Relaxed structures: I4/mmm In(101) on Pnma LaScO3(001)

10 cells of In(101) on 2 of LaScO3(001), with [10-1] along [100]; the film is strained by +0.4% and −2.2% in the plane and +1.8% along its normal. The learned potential PET-MAD placed the film on the substrate, for up to three pairs of terminations. DFT then relaxed up to 6 Å on each side of the interface, with the rest of the substrate held and the rest of the film rigid, and the same atoms of each slab alone.

The interface (In50La28O84Sc28), relaxed in r2SCAN+rVV10:
190
Lattice="5.7861 0 0 0 16.1657 0 0 0 46.08" pbc="T T F"
O 2.027 0.126 7.119
O 2.025 3.919 7.115
O 2.027 8.209 7.119
O 2.025 12.002 7.115
O 0.11 6.065 7.56
O 0.11 14.148 7.56
La 3.05 2.028 7.932
La 2.761 6.067 7.858
La 3.05 10.111 7.932
La 2.761 14.149 7.858
Sc 0.2 4.091 8.016
Sc 0.201 8.038 8.018
Sc 0.2 12.174 8.016
Sc 0.201 16.121 8.018
O 5.535 2.023 8.158
O 5.535 10.106 8.158
O 4.121 4.442 9.124
O 4.125 7.679 9.127
O 4.121 12.524 9.124
O 4.125 15.762 9.127
O 1.125 7.756 9.748
O 1.125 15.839 9.748
O 1.122 4.363 9.751
O 1.122 12.446 9.751
O 2.673 2.022 10.228
O 2.673 10.105 10.228
La 5.508 6.062 10.702
La 5.508 14.145 10.702
Sc 2.917 4.045 10.788
Sc 2.918 8.081 10.788
Sc 2.917 12.128 10.788
Sc 2.918 16.164 10.788
La 0.252 2.023 10.852
La 0.252 10.106 10.852
O 3.098 6.063 11.347
O 3.098 14.146 11.347
O 4.594 0.462 11.961
O 4.593 3.58 11.961
O 4.594 8.544 11.961
O 4.593 11.663 11.961
O 1.713 0.427 12.462
O 1.713 3.614 12.462
O 1.713 8.51 12.462
O 1.713 11.697 12.462
O 0.188 6.062 13.055
O 0.188 14.145 13.055
Sc 0 0 13.619
La 3.147 2.021 13.556
Sc 0 4.041 13.619
Sc 0 8.083 13.619
La 3.147 10.104 13.556
Sc 0 12.124 13.619
La 2.639 6.062 13.681
La 2.639 14.145 13.681
O 5.598 2.021 14.183
O 5.598 10.104 14.183
O 4.073 4.469 14.775
O 4.073 7.655 14.775
O 4.073 12.552 14.775
O 4.073 15.738 14.775
O 1.18 4.469 15.298
O 1.18 7.655 15.298
O 1.18 12.552 15.298
O 1.18 15.738 15.298
O 2.705 2.021 15.891
O 2.705 10.104 15.891
La 5.532 6.062 16.393
La 5.532 14.145 16.393
Sc 2.893 0 16.455
La 0.254 2.021 16.517
Sc 2.893 4.041 16.455
Sc 2.893 8.083 16.455
La 0.254 10.104 16.517
Sc 2.893 12.124 16.455
O 3.081 6.062 17.019
O 3.081 14.145 17.019
O 4.606 0.427 17.612
O 4.606 3.614 17.612
O 4.606 8.51 17.612
O 4.606 11.697 17.612
O 1.713 0.427 18.134
O 1.713 3.614 18.134
O 1.713 8.51 18.134
O 1.713 11.697 18.134
O 0.188 6.062 18.727
O 0.188 14.145 18.727
La 3.147 2.021 19.229
La 3.147 10.104 19.229
Sc 0 0 19.291
Sc 0 4.041 19.291
Sc 0 8.083 19.291
Sc 0 12.124 19.291
La 2.639 6.062 19.354
La 2.639 14.145 19.354
O 5.598 2.021 19.855
O 5.598 10.104 19.855
O 4.073 4.469 20.448
O 4.073 7.655 20.448
O 4.073 12.552 20.448
O 4.073 15.738 20.448
O 1.193 4.445 20.943
O 1.193 15.762 20.944
O 1.207 7.663 20.968
O 1.207 12.544 20.967
O 2.713 2.021 21.599
O 2.733 10.104 21.619
Sc 2.879 4.046 22.103
La 5.54 6.074 22.055
La 5.54 14.133 22.055
Sc 2.879 16.161 22.103
La 0.259 2.021 22.164
Sc 2.907 8.096 22.15
La 0.27 10.104 22.238
Sc 2.907 12.112 22.15
O 3.06 6.048 22.654
O 3.06 14.159 22.654
O 4.771 8.26 23.08
O 4.771 11.947 23.08
O 4.618 0.421 23.24
O 4.618 3.62 23.241
O 1.666 0.36 23.786
O 1.665 3.682 23.786
O 1.777 8.466 23.922
O 1.777 11.741 23.922
O 0.206 6.031 24.517
O 0.206 14.176 24.516
Sc 5.665 0.03 24.911
La 3.015 2.021 24.887
Sc 5.664 4.011 24.912
La 2.663 6.046 24.948
Sc 5.655 8.096 24.871
Sc 5.655 12.111 24.871
La 2.663 14.161 24.948
O 5.404 10.104 25.049
La 3.002 10.104 25.314
O 0.089 2.021 25.467
O 3.821 4.151 25.822
O 3.821 16.056 25.822
O 3.903 7.798 25.862
O 3.904 12.409 25.862
In 0.663 2.021 27.784
In 3.722 0.253 28.035
In 3.719 3.787 28.035
In 0.926 5.312 28.147
In 4.113 7.116 28.054
In 4.114 13.092 28.054
In 0.927 14.896 28.146
In 1.248 8.512 28.165
In 1.249 11.697 28.165
In 4.253 10.104 28.758
In 5.766 2.022 30.981
In 5.687 5.176 31.023
In 2.697 6.857 31.002
In 2.7 13.35 31.003
In 5.689 15.034 31.022
In 2.835 0.415 31.054
In 2.834 3.626 31.054
In 5.602 8.377 31.105
In 5.604 11.832 31.105
In 2.505 10.103 31.23
In 0.408 0.399 33.861
In 3.301 2.015 33.861
In 0.408 3.632 33.861
In 3.301 5.248 33.861
In 0.408 6.865 33.861
In 3.301 8.482 33.861
In 0.408 10.098 33.861
In 3.301 11.715 33.861
In 0.408 13.331 33.861
In 3.301 14.948 33.861
In 4.3 0.386 36.53
In 1.407 2.002 36.53
In 4.3 3.619 36.53
In 1.407 5.236 36.53
In 4.3 6.852 36.53
In 1.407 8.469 36.53
In 4.3 10.085 36.53
In 1.407 11.702 36.53
In 4.3 13.318 36.53
In 1.407 14.935 36.53
In 2.414 0.388 39.252
In 5.307 2.004 39.252
In 2.414 3.621 39.252
In 5.307 5.237 39.252
In 2.414 6.854 39.252
In 5.307 8.47 39.252
In 2.414 10.087 39.252
In 5.307 11.704 39.252
In 2.414 13.32 39.252
In 5.307 14.937 39.252

The strained slab of I4/mmm In(101) alone (In50), relaxed in r2SCAN+rVV10:
50
Lattice="5.7861 0 0 0 16.1657 0 0 0 24" pbc="T T F"
In 4.795 0.414 6.457
In 1.901 2.031 6.457
In 4.795 3.647 6.457
In 1.901 5.264 6.457
In 4.795 6.88 6.457
In 1.901 8.497 6.457
In 4.795 10.114 6.457
In 1.901 11.73 6.457
In 4.795 13.347 6.457
In 1.901 14.963 6.457
In 2.912 0.408 9.272
In 0.019 2.025 9.272
In 2.912 3.641 9.272
In 0.019 5.258 9.272
In 2.912 6.874 9.272
In 0.019 8.491 9.272
In 2.912 10.107 9.272
In 0.019 11.724 9.272
In 2.912 13.341 9.272
In 0.019 14.957 9.272
In 0.964 0.41 11.992
In 3.857 2.027 11.992
In 0.964 3.643 11.992
In 3.857 5.26 11.992
In 0.964 6.876 11.992
In 3.857 8.493 11.992
In 0.964 10.109 11.992
In 3.857 11.726 11.992
In 0.964 13.343 11.992
In 3.857 14.959 11.992
In 4.856 0.397 14.662
In 1.963 2.014 14.662
In 4.856 3.63 14.662
In 1.963 5.247 14.662
In 4.856 6.863 14.662
In 1.963 8.48 14.662
In 4.856 10.097 14.662
In 1.963 11.713 14.662
In 4.856 13.33 14.662
In 1.963 14.946 14.662
In 2.97 0.399 17.384
In 0.077 2.015 17.384
In 2.97 3.632 17.384
In 0.077 5.248 17.384
In 2.97 6.865 17.384
In 0.077 8.482 17.384
In 2.97 10.098 17.384
In 0.077 11.715 17.384
In 2.97 13.331 17.384
In 0.077 14.948 17.384

The interface (In50La28O84Sc28), relaxed in r2SCAN+rVV10:
190
Lattice="5.7861 0 0 0 16.1657 0 0 0 46.08" pbc="T T F"
O 3.635 0.083 7.041
O 3.635 8.166 7.041
O 1.977 3.937 7.109
O 1.977 12.02 7.109
O 0.246 6.12 7.552
O 0.246 14.203 7.552
La 3.037 2.162 8
Sc 0.191 4.121 8.027
La 2.69 6.165 7.952
Sc 5.449 8.001 7.999
La 3.037 10.245 8
Sc 0.191 12.204 8.027
La 2.69 14.248 7.952
Sc 5.449 16.084 7.999
O 5.593 2.027 8.281
O 5.593 10.11 8.281
O 4.074 4.418 9.076
O 4.074 12.501 9.076
O 4.284 7.495 9.485
O 1.315 7.734 9.525
O 4.284 15.577 9.485
O 1.315 15.817 9.525
O 1.11 4.314 9.783
O 1.11 12.397 9.783
O 2.726 2.021 10.311
O 2.726 10.104 10.311
Sc 2.928 4.052 10.848
La 5.61 6.053 10.786
Sc 2.928 12.135 10.848
La 5.61 14.135 10.786
La 0.249 2.026 10.864
Sc 2.899 8.072 10.87
La 0.249 10.109 10.864
Sc 2.899 16.155 10.87
O 3.047 6.041 11.431
O 3.047 14.124 11.431
O 4.627 3.619 11.979
O 4.627 11.702 11.979
O 4.588 0.496 12.059
O 4.588 8.579 12.059
O 1.713 0.427 12.521
O 1.713 3.614 12.521
O 1.713 8.51 12.521
O 1.713 11.697 12.521
O 0.188 6.062 13.114
O 0.188 14.145 13.114
La 3.147 2.021 13.616
La 3.147 10.104 13.616
Sc 0 0 13.678
Sc 0 4.041 13.678
La 2.639 6.062 13.74
Sc 0 8.083 13.678
Sc 0 12.124 13.678
La 2.639 14.145 13.74
O 5.598 2.021 14.242
O 5.598 10.104 14.242
O 4.073 4.469 14.835
O 4.073 7.655 14.835
O 4.073 12.552 14.835
O 4.073 15.738 14.835
O 1.18 4.469 15.358
O 1.18 7.655 15.358
O 1.18 12.552 15.358
O 1.18 15.738 15.358
O 2.705 2.021 15.95
O 2.705 10.104 15.95
Sc 2.893 0 16.514
Sc 2.893 4.041 16.514
La 5.532 6.062 16.452
Sc 2.893 8.083 16.514
Sc 2.893 12.124 16.514
La 5.532 14.145 16.452
La 0.254 2.021 16.577
La 0.254 10.104 16.577
O 3.081 6.062 17.078
O 3.081 14.145 17.078
O 4.606 0.427 17.671
O 4.606 3.614 17.671
O 4.606 8.51 17.671
O 4.606 11.697 17.671
O 1.713 0.427 18.194
O 1.713 3.614 18.194
O 1.713 8.51 18.194
O 1.713 11.697 18.194
O 0.188 6.062 18.787
O 0.188 14.145 18.787
La 3.147 2.021 19.288
La 3.147 10.104 19.288
Sc 0 0 19.351
Sc 0 4.041 19.351
La 2.639 6.062 19.413
Sc 0 8.083 19.351
Sc 0 12.124 19.351
La 2.639 14.145 19.413
O 5.598 2.021 19.915
O 5.598 10.104 19.915
O 4.073 4.469 20.507
O 4.073 7.655 20.507
O 4.073 12.552 20.507
O 4.073 15.738 20.507
O 1.186 7.616 20.97
O 1.196 15.693 20.973
O 1.15 4.417 21.054
O 1.161 12.513 21.067
O 2.789 2.03 21.63
O 2.791 10.124 21.646
Sc 2.864 8.09 22.148
Sc 2.867 0.004 22.165
La 0.163 2.039 22.244
Sc 2.877 4.025 22.16
La 5.535 6.054 22.153
Sc 2.883 12.126 22.19
La 5.546 14.147 22.172
La 0.171 10.12 22.265
O 3.007 6.049 22.645
O 3.017 14.147 22.737
O 4.716 11.904 23.239
O 4.67 3.763 23.267
O 4.438 0.294 23.553
O 1.483 0.577 23.565
O 4.4 8.326 23.565
O 1.487 8.623 23.566
O 1.748 3.677 23.944
O 1.783 11.75 23.99
O 0.212 6.056 24.584
O 0.249 14.154 24.629
La 2.748 5.971 24.95
Sc 0.223 0.079 25.019
La 3.079 2.001 25.035
Sc 5.696 4.001 25.016
Sc 0.209 8.134 25.009
Sc 5.699 12.074 24.992
La 3.07 10.007 25.079
La 2.766 14.063 25.063
O 5.541 10.079 25.275
O 5.502 1.997 25.422
O 3.922 4.279 25.935
O 2.042 0.014 26.031
O 2.001 7.95 26.031
O 3.903 12.231 25.953
In 4.386 5.154 28.094
In 1.901 0.587 28.198
In 4.853 1.967 28.235
In 1.506 3.998 28.163
In 1.678 7.28 28.183
In 4.194 11.824 28.175
In 4.543 8.489 28.334
In 4.584 15.01 28.269
In 1.329 10.468 28.421
In 1.474 13.551 28.45
In 3.246 3.866 30.96
In 0.376 5.524 31.018
In 3.299 0.619 31.123
In 3.303 7.101 31.112
In 0.453 8.731 31.124
In 0.448 12.015 31.14
In 3.381 13.545 31.148
In 0.421 15.293 31.072
In 0.4 2.34 31.15
In 3.379 10.318 31.153
In 5.694 0.635 33.908
In 2.8 2.252 33.908
In 5.694 3.868 33.908
In 2.8 5.485 33.908
In 5.694 7.101 33.908
In 2.8 8.718 33.908
In 5.694 10.335 33.908
In 2.8 11.951 33.908
In 5.694 13.568 33.908
In 2.8 15.184 33.908
In 1.802 0.622 36.578
In 4.694 2.239 36.578
In 1.802 3.855 36.578
In 4.694 5.472 36.578
In 1.802 7.088 36.578
In 4.694 8.705 36.578
In 1.802 10.322 36.578
In 4.694 11.938 36.578
In 1.802 13.555 36.578
In 4.694 15.171 36.578
In 3.687 0.624 39.3
In 0.794 2.24 39.3
In 3.687 3.857 39.3
In 0.794 5.473 39.3
In 3.687 7.09 39.3
In 0.794 8.707 39.3
In 3.687 10.323 39.3
In 0.794 11.94 39.3
In 3.687 13.556 39.3
In 0.794 15.173 39.3
